Relaxed structures from a DFT study of these cases:
- La on Al's site in Al2La (Fd-3m)
- Al vacancy in Al2La (Fd-3m)
- La vacancy in Al2La (Fd-3m)
- interstitial Al in Al2La (Fd-3m)
- interstitial La in Al2La (Fd-3m)
- off-center Al on La's site in Al2La (Fd-3m)

They can include metastable forms and reference structures, such as a clean host or a free molecule. Learned potentials proposed many of the starting structures, and made any amorphous part.

A periodic cell (Al128La65), relaxed in r2SCAN:
193
Lattice="0 -16.2707 0 -16.2707 0 0 0 0 -16.2707" pbc="T T T"
La -8.163 -16.267 -16.267
La -16.267 -8.163 -16.267
La -8.134 -8.134 -16.263
La -4.083 -4.083 -16.267
La -12.178 -12.178 -16.242
La -14.63 -14.63 -16.102
La -0.35 -0.35 -16.102
Al -11.295 -15.246 -15.281
Al -1.068 -13.191 -15.273
Al -15.246 -11.295 -15.281
Al -5.096 -9.148 -15.252
Al -3.058 -7.125 -15.256
Al -9.148 -5.096 -15.252
Al -7.125 -3.058 -15.256
Al -13.191 -1.068 -15.273
Al -3.119 -15.254 -15.222
Al -9.159 -13.213 -15.237
Al -7.117 -11.184 -15.244
Al -13.213 -9.159 -15.237
Al -11.184 -7.117 -15.244
Al -1.026 -5.119 -15.246
Al -15.254 -3.119 -15.222
Al -5.119 -1.026 -15.246
La -6.117 -14.239 -14.23
La -10.154 -10.154 -14.227
La -2.054 -10.156 -14.237
La -14.239 -6.117 -14.23
La -6.102 -6.102 -14.233
La -10.156 -2.054 -14.237
La -2.094 -2.094 -14.193
La -14.165 -14.165 -13.465
Al -1.046 -15.29 -13.165
Al -9.167 -15.248 -13.227
Al -11.128 -13.159 -13.169
Al -3.055 -13.226 -13.222
Al -5.084 -11.188 -13.22
Al -13.159 -11.128 -13.169
Al -15.248 -9.167 -13.227
Al -7.112 -9.146 -13.214
Al -9.146 -7.112 -13.214
Al -1.017 -7.133 -13.22
Al -11.188 -5.084 -13.22
Al -3.064 -5.11 -13.21
Al -13.226 -3.055 -13.222
Al -5.11 -3.064 -13.21
Al -15.29 -1.046 -13.165
Al -7.133 -1.017 -13.22
La -8.119 -12.186 -12.187
La -0.003 -12.188 -12.2
La -12.186 -8.119 -12.187
La -4.068 -8.142 -12.199
La -8.142 -4.068 -12.199
La -0.016 -4.097 -12.185
La -12.188 -0.003 -12.2
La -4.097 -0.016 -12.185
Al -7.122 -15.255 -11.19
Al -5.086 -13.223 -11.187
Al -3.045 -11.194 -11.193
Al -1.014 -9.16 -11.192
Al -9.134 -9.134 -11.167
Al -15.255 -7.122 -11.19
Al -7.115 -7.115 -11.182
Al -13.223 -5.086 -11.187
Al -5.093 -5.093 -11.18
Al -3.07 -3.07 -11.162
Al -11.194 -3.045 -11.193
Al -9.16 -1.014 -11.192
Al -11.145 -11.145 -11.135
Al -1.05 -1.05 -11.135
Al -15.35 -15.35 -10.956
Al -13.099 -13.099 -10.905
La -10.142 -14.233 -10.165
La -2.059 -14.239 -10.156
La -6.09 -10.165 -10.168
La -14.233 -10.142 -10.165
La -10.165 -6.09 -10.168
La -2.041 -6.112 -10.168
La -14.239 -2.059 -10.156
La -6.112 -2.041 -10.168
Al -1.013 -11.186 -9.167
Al -3.049 -9.155 -9.157
Al -5.086 -7.12 -9.155
Al -7.12 -5.086 -9.155
Al -9.155 -3.049 -9.157
Al -11.186 -1.013 -9.167
Al -13.21 -15.262 -9.119
Al -5.089 -15.257 -9.149
Al -15.262 -13.21 -9.119
Al -7.109 -13.219 -9.15
Al -9.129 -11.172 -9.139
Al -11.172 -9.129 -9.139
Al -13.219 -7.109 -9.15
Al -15.257 -5.089 -9.149
Al -1.029 -3.067 -9.138
Al -3.067 -1.029 -9.138
La -12.163 -12.163 -8.056
La -4.066 -12.202 -8.139
La -8.122 -8.122 -8.125
La -0.005 -8.129 -8.146
La -12.202 -4.066 -8.139
La -4.079 -4.079 -8.132
La -8.129 -0.005 -8.146
La -0.027 -0.027 -8.061
Al -11.153 -15.236 -7.16
Al -1.039 -13.241 -7.156
Al -15.236 -11.153 -7.16
Al -13.241 -1.039 -7.156
Al -3.063 -15.256 -7.116
Al -9.125 -13.213 -7.12
Al -7.109 -11.183 -7.119
Al -5.083 -9.153 -7.122
Al -13.213 -9.125 -7.12
Al -11.183 -7.109 -7.119
Al -3.054 -7.12 -7.124
Al -9.153 -5.083 -7.122
Al -1.021 -5.087 -7.119
Al -15.256 -3.063 -7.116
Al -7.12 -3.054 -7.124
Al -5.087 -1.021 -7.119
La -14.234 -14.234 -6.09
La -6.09 -14.235 -6.107
La -10.15 -10.15 -6.099
La -2.042 -10.161 -6.125
La -14.235 -6.09 -6.107
La -6.106 -6.106 -6.11
La -10.161 -2.042 -6.125
La -2.043 -2.043 -6.092
Al -9.102 -15.246 -5.113
Al -1.014 -15.247 -5.051
Al -11.153 -13.217 -5.09
Al -3.074 -13.237 -5.085
Al -13.217 -11.153 -5.09
Al -5.089 -11.182 -5.086
Al -7.118 -9.152 -5.084
Al -15.246 -9.102 -5.113
Al -9.152 -7.118 -5.084
Al -1.024 -7.103 -5.096
Al -11.182 -5.089 -5.086
Al -3.058 -5.087 -5.093
Al -13.237 -3.074 -5.085
Al -5.087 -3.058 -5.093
Al -15.247 -1.014 -5.051
Al -7.103 -1.024 -5.096
La -0.098 -12.082 -4.283
La -12.082 -0.098 -4.283
La -8.126 -12.195 -4.065
La -12.195 -8.126 -4.065
La -4.09 -8.117 -4.087
La -8.117 -4.09 -4.087
La -0.006 -4.058 -4.069
La -4.058 -0.006 -4.069
Al -7.09 -15.26 -3.059
Al -13.216 -13.216 -3.063
Al -5.076 -13.223 -3.051
Al -11.179 -11.179 -3.054
Al -3.084 -11.173 -3.073
Al -1.038 -9.105 -3.083
Al -15.26 -7.09 -3.059
Al -13.223 -5.076 -3.051
Al -5.092 -5.092 -3.056
Al -11.173 -3.084 -3.073
Al -3.071 -3.071 -3.061
Al -9.105 -1.038 -3.083
Al -15.226 -15.226 -3.01
Al -9.15 -9.15 -3.049
Al -7.123 -7.123 -3.05
Al -1.041 -1.041 -3.043
La -10.049 -14.182 -2.076
La -14.182 -10.049 -2.076
La -1.998 -14.252 -1.998
La -6.114 -10.167 -2.034
La -10.167 -6.114 -2.034
La -2.053 -6.11 -2.046
La -6.11 -2.053 -2.046
La -14.252 -1.998 -1.998
Al -12.696 -15.481 -1.55
Al -15.481 -12.696 -1.55
Al -1.145 -11.075 -1.064
Al -11.075 -1.145 -1.064
Al -5.098 -15.256 -1.016
Al -7.099 -13.212 -1.003
Al -9.152 -11.172 -0.998
Al -11.172 -9.152 -0.998
Al -3.089 -9.118 -1.038
Al -13.212 -7.099 -1.003
Al -5.098 -7.116 -1.019
Al -15.256 -5.098 -1.016
Al -7.116 -5.098 -1.019
Al -1.058 -3.151 -1.047
Al -9.118 -3.089 -1.038
Al -3.151 -1.058 -1.047
La -4.094 -12.181 -0.006
La -12.181 -4.094 -0.006

A periodic cell (Al128La65), relaxed in r2SCAN:
193
Lattice="0 -16.2707 0 -16.2707 0 0 0 0 -16.2707" pbc="T T T"
La -12.225 -12.225 -16.265
Al -9.036 -13.181 -15.389
Al -13.181 -9.036 -15.389
Al -3.09 -15.27 -15.27
Al -1.135 -13.193 -15.298
Al -7.077 -11.152 -15.265
Al -5.069 -9.138 -15.259
Al -11.152 -7.077 -15.265
Al -3.051 -7.119 -15.258
Al -9.138 -5.069 -15.259
Al -1.023 -5.097 -15.257
Al -15.27 -3.09 -15.27
Al -7.119 -3.051 -15.258
Al -13.193 -1.135 -15.298
Al -5.097 -1.023 -15.257
Al -11.246 -15.219 -15.219
Al -15.219 -11.246 -15.219
La -14.722 -14.722 -14.722
La -10.14 -10.14 -14.262
La -6.098 -14.228 -14.228
La -2.033 -10.154 -14.234
La -14.228 -6.098 -14.228
La -6.092 -6.092 -14.244
La -2.056 -2.056 -14.249
La -10.154 -2.033 -14.234
Al -9.036 -15.389 -13.181
Al -1.135 -15.298 -13.193
La -13.168 -13.168 -13.168
Al -10.422 -13.214 -13.214
Al -3.051 -13.218 -13.218
Al -5.03 -11.166 -13.238
Al -13.214 -10.422 -13.214
Al -7.096 -9.116 -13.234
Al -15.389 -9.036 -13.181
Al -9.116 -7.096 -13.234
Al -1.043 -7.085 -13.215
Al -3.064 -5.082 -13.22
Al -11.166 -5.03 -13.238
Al -13.218 -3.051 -13.218
Al -5.082 -3.064 -13.22
Al -15.298 -1.135 -13.193
Al -7.085 -1.043 -13.215
La -12.225 -16.265 -12.225
La -16.265 -12.225 -12.225
La -4.058 -8.128 -12.198
La -8.128 -4.058 -12.198
La -0.018 -4.078 -12.194
La -4.078 -0.018 -12.194
La -7.928 -12.104 -12.104
La -12.104 -7.928 -12.104
Al -7.077 -15.265 -11.152
Al -15.219 -15.219 -11.246
Al -5.03 -13.238 -11.166
Al -11.205 -11.205 -11.205
Al -3.027 -11.181 -11.181
Al -9.146 -9.146 -11.19
Al -1.03 -9.134 -11.16
Al -15.265 -7.077 -11.152
Al -7.11 -7.11 -11.184
Al -5.086 -5.086 -11.183
Al -13.238 -5.03 -11.166
Al -3.053 -3.053 -11.185
Al -11.181 -3.027 -11.181
Al -9.134 -1.03 -11.16
Al -1.028 -1.028 -11.191
Al -13.214 -13.214 -10.422
La -2.033 -14.234 -10.154
La -6.088 -10.17 -10.17
La -10.17 -6.088 -10.17
La -2.048 -6.091 -10.155
La -14.234 -2.033 -10.154
La -6.091 -2.048 -10.155
La -10.14 -14.262 -10.14
La -14.262 -10.14 -10.14
Al -5.09 -7.118 -9.15
Al -7.118 -5.09 -9.15
Al -1.022 -3.05 -9.152
Al -3.05 -1.022 -9.152
Al -5.069 -15.259 -9.138
Al -7.096 -13.234 -9.116
Al -9.146 -11.19 -9.146
Al -1.03 -11.16 -9.134
Al -11.19 -9.146 -9.146
Al -3.06 -9.143 -9.143
Al -13.234 -7.096 -9.116
Al -15.259 -5.069 -9.138
Al -9.143 -3.06 -9.143
Al -11.16 -1.03 -9.134
Al -13.181 -15.389 -9.036
Al -15.389 -13.181 -9.036
La -4.058 -12.198 -8.128
La -8.138 -8.138 -8.138
La -0.008 -8.119 -8.119
La -12.198 -4.058 -8.128
La -4.07 -4.07 -8.135
La -8.119 -0.008 -8.119
La -0.009 -0.009 -8.134
La -12.104 -12.104 -7.928
Al -11.152 -15.265 -7.077
Al -3.051 -15.258 -7.119
Al -9.116 -13.234 -7.096
Al -1.043 -13.215 -7.085
Al -15.265 -11.152 -7.077
Al -7.11 -11.184 -7.11
Al -5.09 -9.15 -7.118
Al -13.234 -9.116 -7.096
Al -11.184 -7.11 -7.11
Al -3.058 -7.114 -7.114
Al -9.15 -5.09 -7.118
Al -1.022 -5.082 -7.117
Al -15.258 -3.051 -7.119
Al -7.114 -3.058 -7.114
Al -13.215 -1.043 -7.085
Al -5.082 -1.022 -7.117
La -14.228 -14.228 -6.098
La -6.092 -14.244 -6.092
La -10.17 -10.17 -6.088
La -2.048 -10.155 -6.091
La -14.244 -6.092 -6.092
La -6.102 -6.102 -6.102
La -10.155 -2.048 -6.091
La -2.044 -2.044 -6.111
Al -9.138 -15.259 -5.069
Al -1.023 -15.257 -5.097
Al -3.064 -13.22 -5.082
Al -5.086 -11.183 -5.086
Al -7.118 -9.15 -5.09
Al -15.259 -9.138 -5.069
Al -9.15 -7.118 -5.09
Al -1.022 -7.117 -5.082
Al -11.183 -5.086 -5.086
Al -3.058 -5.088 -5.088
Al -13.22 -3.064 -5.082
Al -5.088 -3.058 -5.088
Al -15.257 -1.023 -5.097
Al -7.117 -1.022 -5.082
Al -11.166 -13.238 -5.03
Al -13.238 -11.166 -5.03
La -8.128 -12.198 -4.058
La -0.018 -12.194 -4.078
La -12.198 -8.128 -4.058
La -4.07 -8.135 -4.07
La -8.135 -4.07 -4.07
La -0.006 -4.075 -4.075
La -12.194 -0.018 -4.078
La -4.075 -0.006 -4.075
Al -15.27 -15.27 -3.09
Al -7.119 -15.258 -3.051
Al -13.218 -13.218 -3.051
Al -5.082 -13.22 -3.064
Al -3.053 -11.185 -3.053
Al -9.143 -9.143 -3.06
Al -15.258 -7.119 -3.051
Al -7.114 -7.114 -3.058
Al -13.22 -5.082 -3.064
Al -5.088 -5.088 -3.058
Al -11.185 -3.053 -3.053
Al -3.069 -3.069 -3.069
Al -1.042 -1.042 -3.095
Al -11.181 -11.181 -3.027
Al -1.022 -9.152 -3.05
Al -9.152 -1.022 -3.05
La -2.056 -14.249 -2.056
La -14.249 -2.056 -2.056
La -10.154 -14.234 -2.033
La -14.234 -10.154 -2.033
La -6.091 -10.155 -2.048
La -10.155 -6.091 -2.048
La -2.044 -6.111 -2.044
La -6.111 -2.044 -2.044
Al -13.193 -15.298 -1.135
Al -15.298 -13.193 -1.135
Al -5.097 -15.257 -1.023
Al -7.085 -13.215 -1.043
Al -9.134 -11.16 -1.03
Al -1.028 -11.191 -1.028
Al -3.05 -9.152 -1.022
Al -11.16 -9.134 -1.03
Al -13.215 -7.085 -1.043
Al -5.082 -7.117 -1.022
Al -15.257 -5.097 -1.023
Al -7.117 -5.082 -1.022
Al -1.042 -3.095 -1.042
Al -9.152 -3.05 -1.022
Al -11.191 -1.028 -1.028
Al -3.095 -1.042 -1.042
La -0.123 -0.123 -0.123
La -4.078 -12.194 -0.018
La -8.119 -8.119 -0.008
La -0.009 -8.134 -0.009
La -12.194 -4.078 -0.018
La -4.075 -4.075 -0.006
La -8.134 -0.009 -0.009

A periodic cell (Al128La65), relaxed in r2SCAN:
193
Lattice="0 -16.2707 0 -16.2707 0 0 0 0 -16.2707" pbc="T T T"
Al -3.026 -15.363 -15.363
Al -0.908 -13.245 -15.363
Al -7.259 -11.158 -15.41
Al -5.113 -9.012 -15.41
Al -11.193 -15.252 -15.252
Al -9.162 -13.226 -15.266
Al -15.215 -11.152 -15.286
Al -13.204 -9.141 -15.271
Al -11.198 -7.107 -15.263
Al -3.045 -7.108 -15.266
Al -9.164 -5.073 -15.263
Al -1.018 -5.078 -15.252
Al -7.13 -3.067 -15.271
Al -5.118 -1.055 -15.286
Al -15.257 -3.055 -15.244
Al -13.216 -1.014 -15.244
La -6.177 -14.289 -14.289
La -10.167 -10.17 -14.263
La -1.982 -10.093 -14.289
La -6.101 -6.104 -14.263
La -14.235 -14.223 -14.223
La -14.227 -6.086 -14.247
La -10.185 -2.044 -14.247
La -2.048 -2.036 -14.223
Al -5.234 -11.036 -13.832
Al -7.172 -9.098 -13.292
Al -0.908 -15.363 -13.245
Al -9.162 -15.266 -13.226
Al -11.143 -13.214 -13.214
Al -13.16 -11.169 -13.233
Al -15.2 -9.123 -13.237
Al -9.172 -7.099 -13.25
Al -1.005 -7.108 -13.226
Al -11.189 -5.082 -13.228
Al -3.057 -5.128 -13.214
Al -13.217 -3.054 -13.218
Al -5.102 -3.111 -13.233
Al -7.148 -1.071 -13.237
Al -15.236 -1.035 -13.218
La -3.122 -13.148 -13.148
La -16.061 -12.195 -12.195
La -7.949 -12.17 -12.17
La -4.101 -8.322 -12.17
La -12.192 -8.123 -12.212
La -16.268 -4.074 -12.204
La -8.148 -4.078 -12.212
La -4.076 -0.209 -12.195
La -12.197 -0.003 -12.204
Al -4.841 -11.429 -11.429
Al -7.259 -15.41 -11.158
Al -15.215 -15.286 -11.152
Al -13.16 -13.233 -11.169
Al -11.145 -11.203 -11.203
Al -9.215 -9.14 -11.235
Al -0.861 -9.012 -11.158
Al -15.201 -7.079 -11.18
Al -7.131 -7.055 -11.235
Al -13.204 -5.075 -11.185
Al -5.068 -5.125 -11.203
Al -11.196 -3.067 -11.185
Al -3.038 -3.111 -11.169
Al -9.191 -1.069 -11.18
Al -0.985 -1.055 -11.152
Al -5.234 -13.832 -11.036
Al -2.439 -11.036 -11.036
La -10.167 -14.263 -10.17
La -14.194 -10.166 -10.166
La -10.168 -6.103 -10.172
La -2.008 -6.104 -10.17
La -14.217 -2.054 -10.155
La -6.105 -2.077 -10.166
La -1.982 -14.289 -10.093
La -6.469 -9.802 -9.802
Al -13.198 -7.111 -9.152
Al -9.16 -3.073 -9.152
Al -13.204 -15.271 -9.141
Al -7.172 -13.292 -9.098
Al -15.2 -13.237 -9.123
Al -9.215 -11.235 -9.14
Al -11.191 -9.149 -9.149
Al -2.978 -9.098 -9.098
Al -5.036 -7.055 -9.14
Al -15.237 -5.072 -9.146
Al -7.122 -5.08 -9.149
Al -1 -3.067 -9.141
Al -3.034 -1.071 -9.123
Al -11.199 -1.033 -9.146
Al -5.113 -15.41 -9.012
Al -0.861 -11.158 -9.012
La -4.101 -12.17 -8.322
La -12.192 -12.212 -8.123
La -16.2 -8.078 -8.078
La -8.193 -8.077 -8.077
La -12.201 -4.07 -8.123
La -4.059 -4.078 -8.123
La -8.193 -0.071 -8.078
La -16.266 -0.005 -8.123
Al -11.198 -15.263 -7.107
Al -3.045 -15.266 -7.108
Al -9.172 -13.25 -7.099
Al -1.005 -13.226 -7.108
Al -15.201 -11.18 -7.079
Al -7.131 -11.235 -7.055
Al -13.198 -9.152 -7.111
Al -5.036 -9.14 -7.055
Al -11.196 -7.107 -7.107
Al -3.021 -7.099 -7.099
Al -9.164 -5.075 -7.107
Al -1.007 -5.073 -7.107
Al -7.119 -3.073 -7.111
Al -15.249 -3.048 -7.109
Al -5.091 -1.069 -7.079
Al -13.222 -1.022 -7.109
La -6.101 -14.263 -6.104
La -14.227 -14.247 -6.086
La -10.168 -10.172 -6.103
La -2.008 -10.17 -6.104
La -14.229 -6.093 -6.093
La -6.099 -6.103 -6.103
La -10.177 -2.042 -6.093
La -2.024 -2.044 -6.086
Al -9.164 -15.263 -5.073
Al -1.018 -15.252 -5.078
Al -11.189 -13.228 -5.082
Al -3.057 -13.214 -5.128
Al -13.204 -11.185 -5.075
Al -5.068 -11.203 -5.125
Al -15.237 -9.146 -5.072
Al -7.122 -9.149 -5.08
Al -9.164 -7.107 -5.075
Al -1.007 -7.107 -5.073
Al -11.194 -5.076 -5.076
Al -3.043 -5.082 -5.082
Al -5.086 -3.067 -5.075
Al -13.224 -3.047 -5.076
Al -15.253 -1.018 -5.08
Al -7.125 -1.033 -5.072
La -16.268 -12.204 -4.074
La -8.148 -12.212 -4.078
La -12.201 -8.123 -4.07
La -4.059 -8.123 -4.078
La -16.268 -4.061 -4.061
La -8.148 -4.07 -4.07
La -12.21 -0.003 -4.061
La -4.067 -0.003 -4.074
Al -7.13 -15.271 -3.067
Al -15.257 -15.244 -3.055
Al -13.217 -13.218 -3.054
Al -5.102 -13.233 -3.111
Al -11.196 -11.185 -3.067
Al -3.038 -11.169 -3.111
Al -9.16 -9.152 -3.073
Al -1 -9.141 -3.067
Al -7.119 -7.111 -3.073
Al -5.086 -5.075 -3.067
Al -3.052 -3.054 -3.054
Al -1.027 -1.014 -3.055
Al -15.249 -7.109 -3.048
Al -13.224 -5.076 -3.047
Al -11.195 -3.047 -3.047
Al -9.162 -1.022 -3.048
La -14.217 -10.155 -2.054
La -6.105 -10.166 -2.077
La -6.116 -2.054 -2.054
La -10.185 -14.247 -2.044
La -2.048 -14.223 -2.036
La -10.177 -6.093 -2.042
La -2.024 -6.086 -2.044
La -14.239 -2.032 -2.032
Al -5.118 -15.286 -1.055
Al -7.148 -13.237 -1.071
Al -9.191 -11.18 -1.069
Al -0.985 -11.152 -1.055
Al -3.034 -9.123 -1.071
Al -5.091 -7.079 -1.069
Al -13.216 -15.244 -1.014
Al -15.236 -13.218 -1.035
Al -11.199 -9.146 -1.033
Al -13.222 -7.109 -1.022
Al -15.253 -5.08 -1.018
Al -7.125 -5.072 -1.033
Al -1.027 -3.055 -1.014
Al -9.162 -3.048 -1.022
Al -11.191 -1.018 -1.018
Al -3.053 -1.035 -1.035
La -4.076 -12.195 -0.209
La -8.193 -8.078 -0.071
La -16.206 -0.065 -0.065
La -12.197 -12.204 -0.003
La -16.266 -8.123 -0.005
La -12.21 -4.061 -0.003
La -4.067 -4.074 -0.003
La -8.148 -0.005 -0.005

A periodic cell (Al129La64), relaxed in r2SCAN:
193
Lattice="0 -16.2707 0 -16.2707 0 0 0 0 -16.2707" pbc="T T T"
La -4.079 -4.079 -16.261
La -0.518 -0.518 -15.752
Al -9.129 -13.208 -15.265
Al -7.106 -11.178 -15.258
Al -5.084 -9.157 -15.253
Al -13.208 -9.129 -15.265
Al -11.178 -7.106 -15.258
Al -9.157 -5.084 -15.253
Al -11.135 -15.246 -15.24
Al -3.167 -15.216 -15.218
Al -1.028 -13.264 -15.242
Al -15.246 -11.135 -15.24
Al -3.061 -7.134 -15.248
Al -1.034 -5.126 -15.236
Al -15.216 -3.167 -15.218
Al -7.134 -3.061 -15.248
Al -13.264 -1.028 -15.242
Al -5.126 -1.034 -15.236
La -14.294 -14.294 -14.365
La -6.12 -14.226 -14.222
La -10.163 -10.163 -14.244
La -2.041 -10.166 -14.23
La -14.226 -6.12 -14.222
La -6.111 -6.111 -14.23
La -10.166 -2.041 -14.23
La -2.191 -2.191 -14.08
Al -9.145 -15.25 -13.221
Al -11.192 -13.221 -13.242
Al -3.071 -13.213 -13.2
Al -13.221 -11.192 -13.242
Al -5.09 -11.188 -13.216
Al -7.121 -9.155 -13.22
Al -15.25 -9.145 -13.221
Al -9.155 -7.121 -13.22
Al -1.023 -7.134 -13.209
Al -11.188 -5.09 -13.216
Al -3.087 -5.146 -13.183
Al -13.213 -3.071 -13.2
Al -5.146 -3.087 -13.183
Al -7.134 -1.023 -13.209
Al -1.052 -15.216 -13.104
Al -15.216 -1.052 -13.104
La -12.192 -16.268 -12.225
La -16.268 -12.192 -12.225
La -8.135 -12.2 -12.206
La -12.2 -8.135 -12.206
La -4.079 -8.148 -12.191
La -8.148 -4.079 -12.191
La -0.009 -4.079 -12.192
La -4.079 -0.009 -12.192
Al -7.119 -15.257 -11.181
Al -15.247 -15.247 -11.194
Al -13.225 -13.225 -11.234
Al -5.087 -13.219 -11.183
Al -11.187 -11.187 -11.203
Al -3.055 -11.188 -11.181
Al -9.152 -9.152 -11.191
Al -1.018 -9.157 -11.186
Al -15.257 -7.119 -11.181
Al -7.127 -7.127 -11.177
Al -13.219 -5.087 -11.183
Al -5.11 -5.11 -11.161
Al -11.188 -3.055 -11.181
Al -9.157 -1.018 -11.186
Al -3.087 -3.087 -11.124
Al -1.034 -1.034 -11.145
La -10.165 -14.229 -10.188
La -2.048 -14.226 -10.151
La -14.229 -10.165 -10.188
La -6.103 -10.17 -10.167
La -10.17 -6.103 -10.167
La -2.041 -6.111 -10.16
La -14.226 -2.048 -10.151
La -6.111 -2.041 -10.16
Al -13.209 -15.256 -9.198
Al -5.09 -15.257 -9.151
Al -15.256 -13.209 -9.198
Al -7.115 -13.22 -9.156
Al -9.146 -11.185 -9.162
Al -1.012 -11.178 -9.165
Al -3.051 -9.155 -9.15
Al -11.185 -9.146 -9.162
Al -13.22 -7.115 -9.156
Al -15.257 -5.09 -9.151
Al -9.155 -3.051 -9.15
Al -11.178 -1.012 -9.165
Al -5.094 -7.127 -9.143
Al -7.127 -5.094 -9.143
Al -1.023 -3.061 -9.137
Al -3.061 -1.023 -9.137
La -12.193 -12.193 -8.169
La -16.269 -16.269 -8.14
La -4.065 -12.2 -8.135
La -8.138 -8.138 -8.132
La 0 -8.127 -8.143
La -12.2 -4.065 -8.135
La -4.079 -4.079 -8.123
La -8.127 0 -8.143
Al -3.05 -15.25 -7.126
Al -11.157 -15.25 -7.147
Al -9.136 -13.209 -7.135
Al -1.005 -13.208 -7.141
Al -15.25 -11.157 -7.147
Al -7.108 -11.185 -7.125
Al -5.08 -9.152 -7.119
Al -13.209 -9.136 -7.135
Al -11.185 -7.108 -7.125
Al -3.051 -7.121 -7.116
Al -9.152 -5.08 -7.119
Al -1.018 -5.084 -7.114
Al -7.121 -3.051 -7.116
Al -15.25 -3.05 -7.126
Al -13.208 -1.005 -7.141
Al -5.084 -1.018 -7.114
La -14.167 -14.167 -6.23
La -6.082 -14.229 -6.106
La -2.026 -10.163 -6.108
La -10.142 -10.142 -6.129
La -14.229 -6.082 -6.106
La -6.103 -6.103 -6.101
La -10.163 -2.026 -6.108
La -2.041 -2.041 -6.104
Al -9.124 -15.25 -5.114
Al -1.031 -15.246 -5.136
Al -11.15 -13.186 -5.121
Al -3.029 -13.221 -5.079
Al -13.186 -11.15 -5.121
Al -5.067 -11.187 -5.084
Al -15.25 -9.124 -5.114
Al -7.108 -9.146 -5.086
Al -9.146 -7.108 -5.086
Al -1.012 -7.106 -5.092
Al -11.187 -5.067 -5.084
Al -3.055 -5.09 -5.082
Al -5.09 -3.055 -5.082
Al -13.221 -3.029 -5.079
Al -15.246 -1.031 -5.136
Al -7.106 -1.012 -5.092
La -12.164 -16.261 -4.107
La -4.046 -16.268 -4.078
La -16.261 -12.164 -4.107
La -8.101 -12.193 -4.078
La -12.193 -8.101 -4.078
La -4.065 -8.135 -4.07
La -8.135 -4.065 -4.07
La -16.268 -4.046 -4.078
Al -15.163 -15.163 -3.514
Al -7.073 -15.256 -3.062
Al -13.167 -13.167 -3.104
Al -11.15 -11.15 -3.085
Al -3.029 -11.192 -3.05
Al -9.136 -9.136 -3.061
Al -1.005 -9.129 -3.063
Al -15.256 -7.073 -3.062
Al -7.115 -7.115 -3.051
Al -5.087 -5.087 -3.051
Al -3.071 -3.071 -3.057
Al -11.192 -3.029 -3.05
Al -9.129 -1.005 -3.063
Al -5.037 -13.225 -3.045
Al -13.225 -5.037 -3.045
Al -1.028 -1.028 -3.006
La -10.04 -14.167 -2.104
La -14.167 -10.04 -2.104
La -1.906 -14.294 -1.977
La -6.082 -10.165 -2.042
La -10.165 -6.082 -2.042
La -2.048 -6.12 -2.044
La -6.12 -2.048 -2.044
La -14.294 -1.906 -1.977
Al -15.213 -15.213 -1.058
Al -12.757 -15.163 -1.108
Al -15.163 -12.757 -1.108
Al -1.052 -3.167 -1.054
Al -3.167 -1.052 -1.054
Al -5.077 -15.247 -1.023
Al -7.073 -13.209 -1.015
Al -9.124 -11.157 -1.021
Al -1.031 -11.135 -1.024
Al -11.157 -9.124 -1.021
Al -3.05 -9.145 -1.02
Al -13.209 -7.073 -1.015
Al -5.09 -7.119 -1.014
Al -15.247 -5.077 -1.023
Al -7.119 -5.09 -1.014
Al -9.145 -3.05 -1.02
Al -11.135 -1.031 -1.024
La -8.131 -16.269 -0.002
La -12.164 -12.164 -0.009
La -4.046 -12.192 -0.003
La -16.269 -8.131 -0.002
La -8.127 -8.127 0
La -12.192 -4.046 -0.003
